Relaxed point defects in Y3As2Te (P-3m1)

Each is one defect in a periodic cell, named by the atoms that it adds and removes. Nearby atoms may have rearranged, and its site needn't be the most stable one. Unless it was free, the lattice is the bulk crystal's, which may come from another functional.

One interstitial P atom (As24PTe12Y36), relaxed in r2SCAN+rVV10 with the lattice free:
73
Lattice="0 0 10.4346 12.5411 7.2406 0 -12.5411 7.2406 0" pbc="T T T"
Y -8.342 7.218 0.007
Y 0.002 7.247 0.007
Y 8.346 7.218 0.007
Y -2.17 3.654 0.053
Y 2.173 3.654 0.053
Y 0.002 14.374 0.053
As -4.223 4.84 1.66
As 0.002 4.826 1.686
As 4.226 4.84 1.66
As -10.439 8.429 1.686
As -6.259 8.434 1.657
As -2.094 8.444 1.657
As 2.097 8.444 1.657
As 6.262 8.434 1.657
As 10.442 8.429 1.686
As -4.184 12.046 1.657
As 0.002 12.004 1.66
As 4.187 12.046 1.657
Y 0.002 2.401 3.213
Y -6.285 6.03 3.172
Y -2.115 6.045 3.156
Y 2.118 6.045 3.156
Y 6.289 6.03 3.172
Y -4.179 9.641 3.17
Y 0.002 9.622 3.172
Y 4.182 9.641 3.17
Y -8.325 9.652 3.156
Y 8.328 9.652 3.156
Y -2.096 13.227 3.156
Y 2.099 13.227 3.156
Te -2.223 3.685 5.088
Te 2.226 3.685 5.088
Te 0.002 14.313 5.088
Te -8.337 7.215 5.195
Te -4.191 7.238 5.208
Te 4.195 7.238 5.208
Te 8.34 7.215 5.195
Te 0.002 7.254 5.195
Te -2.091 10.832 5.208
Te 2.094 10.832 5.208
Te -6.254 10.854 5.208
Te 6.257 10.854 5.208
P 0.002 2.401 6.929
Y -4.191 4.821 7.241
Y 4.194 4.821 7.241
Y 0.002 4.961 7.248
Y -10.323 8.361 7.248
Y -6.253 8.438 7.245
Y -2.1 8.447 7.245
Y 2.103 8.447 7.245
Y 6.256 8.438 7.245
Y 10.326 8.361 7.248
Y -4.184 12.039 7.245
Y 0.002 12.041 7.241
Y 4.187 12.039 7.245
As -6.277 6.026 8.749
As 6.281 6.026 8.749
As 0.002 9.632 8.749
As -2.115 6.041 8.775
As 2.118 6.041 8.775
As -4.179 9.641 8.755
As 4.182 9.641 8.755
As -8.329 9.654 8.775
As 8.332 9.654 8.775
As -2.093 13.229 8.775
As 2.096 13.229 8.775
As 0.002 2.401 9.18
Y -4.197 7.241 10.425
Y 4.2 7.241 10.425
Y -2.091 10.825 10.425
Y 2.094 10.825 10.425
Y -6.248 10.857 10.425
Y 6.251 10.857 10.425
